Relaxed structures from a DFT study of the reaction SiH3* → SiH2* + H* (decomposition of an adsorbed fragment; the group's H moves to a surface Si atom that is three or more bonds from its site, and its Si atom bonds to a surface Si atom that is two bonds from its site) at the two atoms of one dimer (Ge-SiH3 and Ge-H) on otherwise clean Si(001)-2×1

They can include metastable forms and reference structures, such as a clean host or a free molecule. Learned potentials proposed many of the starting structures, and made any amorphous part.

A slab (Ge2H36Si111), relaxed in r2SCAN+rVV10 with the first 64 atoms held:
149
Lattice="15.3748 0 0 0 15.3748 0 0 0 25" pbc="T T F"
H 1.922 0.789 6
H 5.766 0.789 6
H 9.609 0.789 6
H 13.453 0.789 6
H 1.922 3.055 6
H 5.766 3.055 6
H 9.609 3.055 6
H 13.453 3.055 6
H 1.922 4.633 6
H 5.766 4.633 6
H 9.609 4.633 6
H 13.453 4.633 6
H 1.922 6.899 6
H 5.766 6.899 6
H 9.609 6.899 6
H 13.453 6.899 6
H 1.922 8.476 6
H 5.766 8.476 6
H 9.609 8.476 6
H 13.453 8.476 6
H 1.922 10.742 6
H 5.766 10.742 6
H 9.609 10.742 6
H 13.453 10.742 6
H 1.922 12.32 6
H 5.766 12.32 6
H 9.609 12.32 6
H 13.453 12.32 6
H 1.922 14.586 6
H 5.766 14.586 6
H 9.609 14.586 6
H 13.453 14.586 6
Si 1.922 1.922 6.968
Si 5.766 1.922 6.968
Si 9.609 1.922 6.968
Si 13.453 1.922 6.968
Si 1.922 5.766 6.968
Si 5.766 5.766 6.968
Si 9.609 5.766 6.968
Si 13.453 5.766 6.968
Si 1.922 9.609 6.968
Si 5.766 9.609 6.968
Si 9.609 9.609 6.968
Si 13.453 9.609 6.968
Si 1.922 13.453 6.968
Si 5.766 13.453 6.968
Si 9.609 13.453 6.968
Si 13.453 13.453 6.968
Si 0 1.922 8.327
Si 3.844 1.922 8.327
Si 7.687 1.922 8.327
Si 11.531 1.922 8.327
Si 0 5.766 8.327
Si 3.844 5.766 8.327
Si 7.687 5.766 8.327
Si 11.531 5.766 8.327
Si 0 9.609 8.327
Si 3.844 9.609 8.327
Si 7.687 9.609 8.327
Si 11.531 9.609 8.327
Si 0 13.453 8.327
Si 3.844 13.453 8.327
Si 7.687 13.453 8.327
Si 11.531 13.453 8.327
Si 15.344 -0.001 9.691
Si 3.866 3.846 9.694
Si 7.631 3.848 9.696
Si 15.308 3.843 9.681
Si 11.527 3.85 9.702
Si 3.901 7.68 9.672
Si 7.668 7.683 9.677
Si 11.605 7.676 9.669
Si 15.362 7.685 9.684
Si 3.858 11.538 9.676
Si 7.636 11.533 9.676
Si 11.573 11.545 9.666
Si 15.322 11.535 9.676
Si 3.904 15.373 9.687
Si 7.669 15.373 9.694
Si 11.567 15.367 9.704
Si 1.944 0.001 10.939
Si 1.888 3.842 10.94
Si 1.956 7.685 10.94
Si 9.649 7.657 10.909
Si 1.897 11.532 10.941
Si 9.611 11.562 10.905
Si 9.565 3.872 10.999
Si 9.611 15.353 10.994
Si 13.419 3.838 11.14
Si 5.781 7.666 11.119
Si 13.484 7.684 11.134
Si 5.736 11.546 11.115
Si 13.443 11.546 11.128
Si 5.793 -0.001 11.152
Si 5.746 3.851 11.162
Si 13.463 15.368 11.157
Si 9.718 9.611 12.123
Si 1.914 1.921 12.269
Si 9.591 1.924 12.297
Si 1.916 5.764 12.267
Si 9.549 5.81 12.337
Si 1.946 9.608 12.267
Si 9.593 13.415 12.328
Si 1.912 13.454 12.267
Si 13.456 5.761 12.542
Si 5.751 9.609 12.466
Si 13.495 9.619 12.514
Si 5.76 1.92 12.564
Si 13.44 1.921 12.561
Si 5.773 5.775 12.584
Si 5.757 13.444 12.562
Si 13.428 13.447 12.573
Si 7.87 9.614 13.474
Si 11.455 9.64 13.701
Si 3.727 1.814 13.807
Si 11.412 1.811 13.828
Si 0.099 2.025 13.805
Si 7.78 2.018 13.834
Si 0.103 5.655 13.807
Si 11.425 5.801 13.791
Si 3.729 5.873 13.802
Si 3.768 9.502 13.799
Si 0.127 9.717 13.791
Si 0.098 13.34 13.804
Si 11.386 13.487 13.835
Si 3.726 13.564 13.8
Si 7.773 5.756 13.91
Si 7.753 13.339 13.883
Si 2.846 3.845 14.542
Si 0.995 7.686 14.532
Si 2.866 11.526 14.531
Si 0.983 15.369 14.539
Si 10.492 3.817 14.564
Si 8.686 15.37 14.586
Ge 10.811 7.762 15.025
Ge 8.322 7.867 15.05
Si 8.425 11.319 14.99
Si 10.823 11.5 14.977
Si 10.904 15.349 15.239
Si 3.207 -0.001 15.266
Si 0.621 3.84 15.265
Si 8.284 3.856 15.26
Si 3.221 7.69 15.258
Si 0.642 11.525 15.257
H 11.413 7.781 16.437
H 6.094 9.711 16.423
H 11.355 11.423 16.37
Si 7.582 9.683 16.528
H 7.951 9.698 17.972
